Relaxed surfaces of GaMg8Zn3Se12 (Cm)

Miller indices refer to the conventional cell with roughly a = 25.0 Å, b = 8.3 Å, c = 14.4 Å, beta = 125.3°. A slab's termination, or an adsorbate's site, needn't be the most stable one. Unless it was free, the lattice is the bulk crystal's, which may come from another functional.

A (010) slab (6 Ga, 48 Mg, 72 Se and 18 Zn atoms), relaxed in r2SCAN with the first 48 atoms held:
144
Lattice="14.3677 0 0 0.0762 20.3755 0 0 0 24.8488" pbc="T T F"
Se 9.467 0.841 11.32
Se 2.287 0.851 11.32
Mg 2.389 3.427 11.32
Zn 9.588 3.415 11.32
Se 11.933 4.184 11.32
Se 4.799 4.294 11.32
Mg 11.96 6.748 11.32
Zn 4.958 6.801 11.32
Se 14.364 7.696 11.32
Se 7.14 7.779 11.32
Zn 0.106 10.135 11.32
Se 2.376 11.031 11.32
Se 9.77 11.148 11.32
Ga 7.202 11.778 11.32
Mg 2.459 13.625 11.32
Zn 9.694 13.633 11.32
Se 12.049 14.389 11.32
Se 4.832 14.581 11.32
Zn 4.733 17.026 11.32
Mg 12.074 16.976 11.32
Se 0.11 17.824 11.32
Se 7.166 17.931 11.32
Zn 14.401 20.283 11.32
Ga 7.268 20.37 11.32
Se 13.141 0.759 13.273
Se 8.442 4.214 13.338
Mg 8.334 6.812 13.304
Se 3.662 7.566 13.341
Se 8.472 14.457 13.341
Se 6.063 0.772 13.362
Mg 13.187 3.346 13.437
Mg 6.028 3.403 13.36
Mg 1.241 6.817 13.385
Se 10.802 7.622 13.431
Mg 3.624 10.108 13.379
Mg 10.762 10.168 13.441
Se 13.285 10.96 13.439
Mg 6.041 13.534 13.364
Mg 13.25 13.591 13.441
Mg 8.463 17.005 13.416
Se 3.656 17.81 13.37
Mg 10.846 20.296 13.422
Mg 3.616 20.355 13.36
Se 1.25 4.269 13.46
Se 5.995 10.947 13.528
Se 1.297 14.402 13.463
Mg 1.189 17 13.497
Se 10.884 17.754 13.46
Ga 14.093 10.394 6.714
Ga 14.108 0.222 6.758
Se 12.071 4.248 7.042
Se 14.362 7.657 7.036
Se 2.388 11.05 7.033
Se 4.822 14.394 7.019
Se 7.27 17.894 7.037
Se 9.535 0.803 7.051
Se 2.407 0.908 7.059
Se 4.825 4.166 7.08
Se 7.3 7.622 7.05
Se 9.628 10.93 7.093
Se 12.102 14.426 7.073
Se 14.385 17.882 7.055
Mg 9.867 3.244 7.568
Zn 12.4 6.547 7.644
Mg 5.072 6.625 7.597
Zn 2.786 13.27 7.62
Mg 9.912 13.353 7.615
Zn 12.45 16.7 7.637
Mg 5.065 16.801 7.554
Zn 2.746 3.147 7.683
Zn 7.573 9.898 7.704
Zn 7.604 20.133 7.704
Mg 3.429 0.038 9.136
Mg 13.203 3.348 9.125
Mg 1.167 6.889 9.093
Mg 3.512 10.179 9.088
Se 5.983 10.981 9.143
Mg 13.283 13.489 9.134
Mg 5.985 13.566 9.12
Mg 1.214 17.011 9.059
Mg 8.448 17.014 9.101
Mg 10.883 20.343 9.086
Mg 5.984 3.429 9.19
Se 1.227 4.279 9.24
Se 10.811 7.575 9.226
Mg 10.915 10.154 9.155
Se 1.303 14.447 9.214
Se 10.866 17.794 9.239
Mg 8.338 6.862 9.251
Se 8.426 14.473 9.349
Se 3.633 17.875 9.333
Se 6.007 0.793 9.375
Se 13.171 0.806 9.409
Se 8.401 4.242 9.363
Se 3.614 7.619 9.392
Se 13.314 10.967 9.38
Ga 14.271 0.039 15.367
Se 2.215 0.907 15.427
Se 9.5 0.824 15.469
Mg 9.563 3.424 15.512
Zn 2.336 3.502 15.514
Se 4.717 4.159 15.462
Se 11.986 4.349 15.477
Mg 4.806 6.775 15.502
Zn 11.887 6.873 15.485
Se 7.22 7.659 15.507
Se 14.311 7.732 15.482
Ga 14.379 10.203 15.462
Se 9.491 11.012 15.522
Se 2.312 11.058 15.487
Zn 2.389 13.619 15.526
Mg 9.574 13.597 15.508
Se 4.747 14.369 15.491
Se 12.019 14.519 15.52
Mg 4.813 16.942 15.525
Se 7.228 17.881 15.497
Se 14.297 17.949 15.539
Zn 7.228 20.346 15.493
Zn 7.082 10.158 15.568
Zn 11.906 16.992 15.568
Mg 6.293 3.158 17.141
Mg 13.537 3.269 17.094
Mg 3.966 9.944 17.105
Mg 11.07 9.884 17.084
Mg 6.312 13.274 17.141
Mg 13.575 13.37 17.105
Mg 11.097 20.07 17.093
Mg 3.881 20.15 17.1
Mg 1.517 6.612 17.155
Mg 8.739 6.559 17.157
Mg 8.73 16.741 17.17
Mg 1.523 16.771 17.19
Se 6.066 0.71 17.543
Se 13.299 0.763 17.454
Se 13.36 10.891 17.549
Se 8.495 4.141 17.715
Se 1.397 4.159 17.671
Se 11.013 7.474 17.68
Se 3.721 7.551 17.699
Se 6.175 10.871 17.748
Se 1.412 14.333 17.667
Se 8.489 14.344 17.705
Se 10.993 17.68 17.718
Se 3.712 17.769 17.703

A (31-3) slab (6 Ga, 48 Mg, 72 Se and 18 Zn atoms), relaxed in r2SCAN with the first 48 atoms held:
144
Lattice="17.6247 0 0 5.8779 16.6486 0 0 0 24.8783" pbc="T T F"
Zn 6.77 0.699 11.318
Se 12.191 9.675 11.322
Mg 6.875 13.226 11.311
Se 18.238 13.857 11.33
Se 4.429 0.002 11.404
Mg 2.949 2.072 11.356
Se 14.233 2.837 11.424
Se 10.228 4.2 11.393
Mg 12.704 4.876 11.445
Se 20.035 6.978 11.416
Se 16.252 8.307 11.428
Mg 14.74 10.352 11.406
Se 8.397 11.121 11.43
Zn 10.752 11.81 11.419
Zn 20.592 14.482 11.385
Se 14.102 15.381 11.411
Mg 16.645 15.9 11.443
Zn 16.635 3.53 11.477
Se 6.403 5.491 11.504
Zn 8.863 6.222 11.481
Mg 4.868 7.627 11.467
Zn 18.65 9.07 11.546
Se 4.42 12.498 11.459
Se 18.102 1.524 11.551
Se 7.234 2.144 13.423
Se 9.265 7.613 13.445
Se 18.969 10.502 13.434
Se 11.259 13.118 13.449
Se 20.992 15.929 13.401
Mg 13.666 1.412 13.481
Mg 9.779 2.813 13.505
Se 3.512 3.451 13.541
Ga 5.865 4.165 13.504
Se 17.154 4.831 13.516
Mg 1.978 5.589 13.502
Mg 15.668 6.949 13.529
Mg 11.763 8.251 13.503
Mg 7.8 9.754 13.509
Mg 21.417 11.051 13.482
Se 15.11 11.651 13.533
Ga 16.683 13.783 13.475
Mg 13.75 13.857 13.482
Se 7.317 14.541 13.51
Mg 9.787 15.219 13.463
Mg 23.448 16.602 13.472
Se 11.203 0.699 13.559
Se 13.221 6.169 13.563
Se 5.362 8.98 13.568
Se 14.084 2.835 7.147
Se 10.296 4.11 7.098
Se 2.468 6.868 7.106
Se 16.035 8.275 7.109
Se 18.079 13.906 7.112
Se 14.264 15.195 7.114
Se 10.216 16.625 7.074
Se 6.292 5.586 7.2
Se 8.194 11.198 7.183
Se 4.401 12.456 7.178
Se 12.205 9.523 7.305
Se 0.5 1.276 7.382
Mg 6.77 0.378 7.634
Zn 12.526 4.53 7.747
Mg 8.716 5.944 7.676
Mg 18.466 8.701 7.675
Zn 2.872 1.671 7.8
Mg 16.469 3.188 7.763
Zn 4.707 7.272 7.787
Zn 14.569 9.983 7.833
Mg 10.606 11.469 7.758
Zn 6.626 12.9 7.772
Mg 20.453 14.301 7.791
Zn 16.528 15.577 7.767
Mg 17.658 12.502 9.243
Se 11.264 0.679 9.314
Mg 13.694 1.488 9.305
Mg 9.808 2.788 9.257
Se 3.391 3.478 9.27
Mg 5.863 4.193 9.292
Mg 19.573 5.631 9.284
Se 13.126 6.325 9.305
Mg 15.669 7.022 9.313
Se 5.386 8.986 9.336
Mg 7.812 9.807 9.304
Mg 21.526 11.125 9.335
Se 15.148 11.784 9.281
Mg 13.73 13.954 9.294
Se 7.28 14.752 9.272
Mg 9.827 15.332 9.251
Se 7.328 2.11 9.358
Se 17.11 4.892 9.446
Se 9.36 7.677 9.421
Ga 11.725 8.346 9.356
Se 19.083 10.374 9.406
Se 11.256 13.205 9.408
Ga 17.653 0.174 9.483
Se 21.204 16.089 9.458
Se 6.33 5.569 15.417
Se 4.35 0.04 15.531
Se 0.554 1.398 15.464
Se 14.139 2.839 15.541
Se 10.342 4.2 15.53
Mg 18.573 9.079 15.543
Se 12.214 9.626 15.548
Se 4.444 12.486 15.503
Se 2.483 6.959 15.567
Zn 4.84 7.67 15.625
Se 16.086 8.358 15.595
Zn 14.539 10.344 15.625
Se 8.247 11.173 15.562
Se 18.103 14.036 15.581
Se 14.26 15.338 15.563
Mg 6.811 0.71 15.71
Zn 2.859 2.013 15.735
Mg 16.648 3.412 15.716
Zn 12.741 4.904 15.735
Mg 8.914 6.305 15.681
Mg 10.775 11.712 15.669
Zn 6.801 13.239 15.68
Mg 20.662 14.636 15.673
Zn 16.671 16.059 15.771
Mg 17.425 12.102 17.069
Mg 5.692 3.838 17.213
Mg 3.79 10.737 17.206
Mg 13.584 13.514 17.214
Mg 9.52 14.882 17.227
Mg 13.6 1.054 17.287
Mg 9.714 2.505 17.288
Mg 19.421 5.19 17.259
Mg 15.4 6.577 17.286
Mg 7.679 9.349 17.253
Se 3.34 3.287 17.732
Se 13.019 6.101 17.747
Se 5.278 8.775 17.708
Se 19.03 10.323 17.715
Se 15.07 11.583 17.657
Se 11.201 13.125 17.732
Se 7.143 14.456 17.678
Se 21.134 15.954 17.725
Se 11.191 0.592 17.827
Se 7.315 2.068 17.778
Se 17.055 4.781 17.807
Se 9.245 7.539 17.784
Ga 0.115 0.219 18.128
Ga 11.778 8.485 18.174

A (311) slab (6 Ga, 48 Mg, 72 Se and 18 Zn atoms), relaxed in r2SCAN with the first 48 atoms held:
144
Lattice="16.6032 0 0 -0.0054 17.6558 0 0 0 24.9684" pbc="T T F"
Se 4.05 4.432 11.341
Se 12.362 4.457 11.315
Zn 1.945 2.914 11.376
Mg 6.223 2.947 11.426
Se 16.589 4.374 11.448
Se 8.308 10.137 11.449
Se 12.328 10.248 11.415
Se 4.07 10.265 11.436
Zn 2.042 14.716 11.432
Mg 14.542 14.694 11.431
Zn 10.402 14.762 11.427
Se 8.333 16.165 11.41
Zn 10.474 3 11.482
Mg 14.39 2.986 11.459
Se 8.34 4.339 11.492
Zn 2.106 8.818 11.512
Mg 6.181 8.788 11.523
Zn 10.311 8.75 11.512
Mg 14.434 8.817 11.47
Mg 6.217 14.654 11.472
Se 0.04 16.135 11.455
Se 4.071 16.12 11.482
Se 12.441 16.162 11.491
Se 0.014 10.306 11.551
Ga 8.246 12.671 12.221
Se 2.03 1.543 13.402
Mg 12.402 5.791 13.44
Mg 8.251 0.002 13.495
Mg 12.422 0.036 13.548
Mg 16.581 0.021 13.496
Se 6.193 1.534 13.547
Se 10.337 1.488 13.484
Mg 4.123 5.909 13.518
Mg 8.297 5.889 13.54
Se 2.01 7.366 13.471
Se 10.378 7.363 13.542
Mg 12.389 11.7 13.507
Ga 16.572 11.762 13.533
Se 1.938 13.182 13.499
Se 10.468 13.359 13.478
Se 14.501 1.508 13.595
Mg 16.533 5.835 13.55
Se 6.195 7.364 13.629
Se 14.473 7.358 13.556
Mg 4.118 11.698 13.578
Se 14.571 13.191 13.59
Mg 4.096 17.645 13.586
Se 6.095 13.258 13.654
Se 12.558 4.152 6.823
Se 8.208 16.251 7.132
Se 8.266 4.519 7.219
Se 16.511 4.484 7.169
Se 8.278 10.222 7.196
Se 4.229 10.277 7.151
Se 16.587 10.338 7.238
Se 12.52 10.424 7.17
Se 4.18 16.234 7.155
Se 12.495 16.234 7.178
Se 16.519 16.195 7.158
Se 4.208 4.621 7.361
Ga 12.365 6.681 7.385
Mg 10.464 9.022 7.746
Mg 2.104 9.12 7.71
Mg 2.06 15.021 7.696
Mg 10.34 15.05 7.68
Mg 2.025 3.347 7.781
Mg 10.427 3.341 7.834
Zn 14.523 3.3 7.795
Zn 6.244 9.2 7.798
Zn 14.512 9.303 7.844
Zn 6.207 15.128 7.759
Zn 14.494 15.124 7.8
Zn 6.299 3.428 7.894
Se 6.181 1.499 9.313
Mg 16.455 5.861 9.311
Se 14.425 7.393 9.298
Mg 4.162 11.728 9.261
Mg 8.286 11.677 9.324
Mg 12.413 11.756 9.304
Mg 16.593 11.773 9.324
Se 6.201 13.251 9.266
Se 14.513 13.254 9.348
Mg 4.132 17.573 9.322
Mg 8.283 17.642 9.276
Mg 12.442 17.637 9.312
Mg 16.571 17.6 9.283
Se 2.064 1.45 9.405
Se 14.536 1.481 9.381
Ga 4.128 5.901 9.392
Mg 8.361 5.871 9.4
Se 6.121 7.298 9.393
Se 10.357 13.26 9.435
Se 10.367 1.468 9.501
Se 2.092 7.287 9.489
Se 10.452 7.265 9.539
Se 2.078 13.226 9.467
Se 8.173 10.265 15.403
Se 4.157 4.343 15.539
Se 16.492 10.294 15.473
Se 8.123 16.107 15.538
Mg 10.337 2.959 15.598
Zn 14.467 2.952 15.599
Se 16.514 4.308 15.631
Se 8.209 4.355 15.626
Se 12.476 4.383 15.626
Mg 2.066 8.799 15.647
Zn 14.419 8.769 15.586
Se 4.175 10.207 15.643
Se 12.437 10.224 15.59
Se 12.459 16.119 15.642
Se 16.505 16.114 15.557
Mg 2.088 2.819 15.699
Zn 6.169 2.843 15.697
Mg 10.218 8.836 15.701
Zn 14.576 14.64 15.733
Mg 2.084 14.711 15.731
Zn 5.993 14.691 15.699
Mg 10.212 14.658 15.689
Se 4.096 16.229 15.681
Zn 6.296 8.816 15.751
Ga 12.421 0.36 17.071
Mg 8.151 12.076 17.091
Mg 8.118 0.303 17.22
Mg 4.147 6.221 17.235
Mg 12.434 6.352 17.224
Mg 12.36 12.127 17.241
Mg 16.562 0.31 17.277
Mg 16.526 6.24 17.256
Mg 8.228 6.253 17.299
Mg 4.167 12.135 17.284
Mg 16.524 12.144 17.255
Se 10.435 1.391 17.722
Se 14.339 1.542 17.699
Se 14.521 7.64 17.727
Se 2.006 1.503 17.817
Se 6.157 1.671 17.767
Se 2.023 7.431 17.774
Se 6.165 7.534 17.827
Se 2.02 13.28 17.829
Se 10.252 13.282 17.796
Se 14.447 13.41 17.788
Se 6.189 13.461 17.798
Se 10.327 7.456 17.86
Ga 4.138 17.469 18.29

A (30-1) slab (6 Ga, 48 Mg, 72 Se and 18 Zn atoms), relaxed in r2SCAN with the first 48 atoms held:
144
Lattice="8.3208 0 0 0 35.1641 0 0 0 26.0935" pbc="T T F"
Ga 4.16 12.63 11.323
Zn 0 23.303 12.516
Zn 0 35.111 12.529
Mg 4.16 0.004 12.592
Se 2.021 1.42 12.566
Se 6.3 1.42 12.566
Zn 0 5.957 12.639
Se 2.049 7.288 12.624
Se 6.271 7.288 12.624
Zn 0 17.567 12.594
Mg 4.16 17.566 12.565
Se 2.018 18.964 12.606
Se 6.303 18.964 12.606
Mg 4.16 23.381 12.589
Se 2.021 24.802 12.644
Se 6.3 24.802 12.644
Zn 0 29.189 12.611
Ga 4.16 29.265 12.607
Se 2.119 30.636 12.627
Se 6.202 30.636 12.627
Mg 4.16 5.838 12.665
Zn 0 11.674 12.707
Se 1.952 13.132 12.699
Se 6.368 13.132 12.699
Se 0 33.61 14.511
Se 0 4.459 14.574
Se 4.16 10.364 14.618
Mg 2.044 2.867 14.727
Mg 6.277 2.867 14.727
Mg 2.177 8.83 14.714
Mg 6.144 8.83 14.714
Se 0 10.186 14.667
Se 4.16 16.131 14.728
Mg 2.04 20.462 14.666
Mg 6.281 20.462 14.666
Se 4.16 21.902 14.711
Se 0 21.979 14.652
Mg 2.065 26.341 14.657
Mg 6.256 26.341 14.657
Se 0 27.865 14.662
Se 4.16 27.935 14.654
Mg 2.121 32.233 14.735
Mg 6.2 32.233 14.735
Se 4.16 4.374 14.771
Mg 2.102 14.579 14.757
Mg 6.219 14.579 14.757
Se 0 16.174 14.761
Se 4.16 33.758 14.751
Ga 0 23.199 7.903
Se 2.063 13.283 8.196
Se 6.258 13.283 8.196
Se 2.135 1.445 8.348
Se 6.186 1.445 8.348
Se 2.122 19.078 8.32
Se 6.198 19.078 8.32
Se 2.101 24.959 8.321
Se 6.219 24.959 8.321
Se 2.154 30.657 8.317
Se 6.167 30.657 8.317
Ga 0 5.833 8.394
Se 2.096 7.279 8.361
Se 6.225 7.279 8.361
Mg 0 12.021 8.82
Zn 4.16 12.317 8.821
Mg 0 29.458 8.807
Mg 0 0.271 8.885
Mg 0 17.869 8.889
Zn 4.16 23.955 8.881
Zn 4.16 0.399 8.977
Zn 4.16 6.292 8.99
Zn 4.16 18.041 8.953
Zn 4.16 29.58 8.991
Mg 2.048 2.968 10.415
Mg 6.272 2.968 10.415
Se 4.16 10.236 10.353
Mg 2.117 14.557 10.429
Mg 6.204 14.557 10.429
Mg 2.051 20.523 10.414
Mg 6.27 20.523 10.414
Mg 2.119 32.119 10.39
Mg 6.202 32.119 10.39
Se 4.16 4.392 10.538
Mg 2.069 8.758 10.466
Mg 6.252 8.758 10.466
Se 4.16 16.161 10.475
Se 0 22.029 10.517
Se 4.16 22.009 10.462
Mg 2.022 26.17 10.462
Mg 6.299 26.17 10.462
Se 4.16 33.651 10.52
Se 0 4.481 10.615
Se 0 10.275 10.646
Se 0 33.554 10.603
Se 0 16.069 10.671
Se 0 27.774 10.664
Se 4.16 27.806 10.683
Zn 4.16 11.483 16.743
Zn 4.16 23.316 16.748
Se 2.164 24.835 16.748
Se 6.157 24.835 16.748
Ga 0 35.12 16.679
Se 2.141 1.32 16.799
Se 6.18 1.32 16.799
Mg 0 5.84 16.785
Zn 4.16 5.805 16.841
Se 2.15 7.24 16.783
Se 6.171 7.24 16.783
Mg 0 11.632 16.811
Se 2.147 13.09 16.835
Se 6.174 13.09 16.835
Zn 4.16 17.388 16.804
Ga 0 17.524 16.76
Se 2.061 18.895 16.77
Se 6.26 18.895 16.77
Mg 0 23.41 16.792
Zn 4.16 29.279 16.81
Se 2.132 30.705 16.787
Se 6.189 30.705 16.787
Mg 0 29.251 16.852
Zn 4.16 35.069 16.881
Mg 2.116 3.291 18.446
Mg 6.205 3.291 18.446
Mg 2.122 9.135 18.448
Mg 6.199 9.135 18.448
Mg 2.143 14.999 18.409
Mg 6.178 14.999 18.409
Mg 2.059 20.829 18.435
Mg 6.261 20.829 18.435
Mg 2.109 26.699 18.431
Mg 6.212 26.699 18.431
Mg 2.137 32.59 18.452
Mg 6.184 32.59 18.452
Se 0 16.325 18.843
Se 0 33.829 18.821
Se 0 4.442 18.949
Se 4.16 22.084 18.867
Se 4.16 28.038 18.893
Se 4.16 4.57 18.979
Se 0 10.305 18.998
Se 4.16 10.463 18.976
Se 4.16 16.359 18.997
Se 0 22.076 18.991
Se 0 27.884 18.997
Se 4.16 33.894 19.027

A (30-1) slab (6 Ga, 48 Mg, 72 Se and 18 Zn atoms), relaxed in r2SCAN with the first 48 atoms held:
144
Lattice="8.3208 0 0 0 35.1641 0 0 0 26.0935" pbc="T T F"
Ga 4.16 12.63 11.323
Zn 0 23.303 12.516
Zn 0 35.111 12.529
Mg 4.16 0.004 12.592
Se 2.021 1.42 12.566
Se 6.3 1.42 12.566
Zn 0 5.957 12.639
Se 2.049 7.288 12.624
Se 6.271 7.288 12.624
Zn 0 17.567 12.594
Mg 4.16 17.566 12.565
Se 2.018 18.964 12.606
Se 6.303 18.964 12.606
Mg 4.16 23.381 12.589
Se 2.021 24.802 12.644
Se 6.3 24.802 12.644
Zn 0 29.189 12.611
Ga 4.16 29.265 12.607
Se 2.119 30.636 12.627
Se 6.202 30.636 12.627
Mg 4.16 5.838 12.665
Zn 0 11.674 12.707
Se 1.952 13.132 12.699
Se 6.368 13.132 12.699
Se 0 33.61 14.511
Se 0 4.459 14.574
Se 4.16 10.364 14.618
Mg 2.044 2.867 14.727
Mg 6.277 2.867 14.727
Mg 2.177 8.83 14.714
Mg 6.144 8.83 14.714
Se 0 10.186 14.667
Se 4.16 16.131 14.728
Mg 2.04 20.462 14.666
Mg 6.281 20.462 14.666
Se 4.16 21.902 14.711
Se 0 21.979 14.652
Mg 2.065 26.341 14.657
Mg 6.256 26.341 14.657
Se 0 27.865 14.662
Se 4.16 27.935 14.654
Mg 2.121 32.233 14.735
Mg 6.2 32.233 14.735
Se 4.16 4.374 14.771
Mg 2.102 14.579 14.757
Mg 6.219 14.579 14.757
Se 0 16.174 14.761
Se 4.16 33.758 14.751
Ga 0 23.196 7.9
Se 2.06 13.292 8.194
Se 6.261 13.292 8.194
Se 2.136 1.446 8.336
Se 6.185 1.446 8.336
Se 2.123 19.076 8.32
Se 6.197 19.076 8.32
Se 2.099 24.955 8.321
Se 6.221 24.955 8.321
Se 2.154 30.66 8.319
Se 6.167 30.66 8.319
Se 2.1 7.272 8.366
Se 6.221 7.272 8.366
Ga 0 5.903 8.502
Mg 0 12.034 8.821
Zn 4.16 12.34 8.824
Mg 0 29.461 8.811
Mg 0 0.261 8.866
Mg 0 17.873 8.889
Zn 4.16 23.956 8.878
Zn 4.16 0.387 8.969
Zn 4.16 6.268 9.019
Zn 4.16 18.04 8.951
Zn 4.16 29.579 8.992
Se 4.16 10.234 10.332
Mg 2.055 2.939 10.416
Mg 6.266 2.939 10.416
Mg 2.113 14.564 10.431
Mg 6.208 14.564 10.431
Mg 2.052 20.525 10.415
Mg 6.269 20.525 10.415
Mg 2.116 32.116 10.396
Mg 6.205 32.116 10.396
Se 4.16 4.379 10.544
Mg 2.074 8.769 10.481
Mg 6.247 8.769 10.481
Se 4.16 16.157 10.475
Se 0 22.027 10.516
Se 4.16 22.009 10.461
Mg 2.023 26.171 10.461
Mg 6.298 26.171 10.461
Se 4.16 33.654 10.515
Se 0 4.469 10.606
Se 0 10.275 10.64
Se 0 33.562 10.591
Se 0 16.071 10.67
Se 0 27.773 10.663
Se 4.16 27.803 10.679
Zn 4.16 11.481 16.746
Zn 4.16 23.319 16.749
Se 2.164 24.833 16.748
Se 6.157 24.833 16.748
Ga 0 35.132 16.727
Se 2.161 1.361 16.819
Se 6.159 1.361 16.819
Mg 0 5.841 16.789
Zn 4.16 5.806 16.845
Se 2.149 7.244 16.773
Se 6.172 7.244 16.773
Mg 0 11.629 16.816
Se 2.147 13.087 16.832
Se 6.174 13.087 16.832
Zn 4.16 17.39 16.805
Ga 0 17.526 16.761
Se 2.063 18.892 16.77
Se 6.258 18.892 16.77
Mg 0 23.411 16.794
Zn 4.16 29.287 16.814
Se 2.132 30.708 16.789
Se 6.189 30.708 16.789
Mg 0 29.257 16.853
Zn 4.16 35.088 16.883
Mg 2.143 14.996 18.408
Mg 6.177 14.996 18.408
Mg 2.061 20.83 18.434
Mg 6.26 20.83 18.434
Mg 2.109 26.702 18.429
Mg 6.212 26.702 18.429
Mg 2.132 3.321 18.459
Mg 6.189 3.321 18.459
Mg 2.122 9.126 18.451
Mg 6.199 9.126 18.451
Mg 2.129 32.589 18.467
Mg 6.192 32.589 18.467
Se 0 16.32 18.84
Se 4.16 22.083 18.867
Se 4.16 28.038 18.893
Se 0 33.809 18.891
Se 0 4.457 18.951
Se 4.16 4.626 19.004
Se 0 10.3 18.998
Se 4.16 10.457 18.974
Se 4.16 16.354 18.996
Se 0 22.072 18.99
Se 0 27.883 18.995
Se 4.16 33.895 19.017
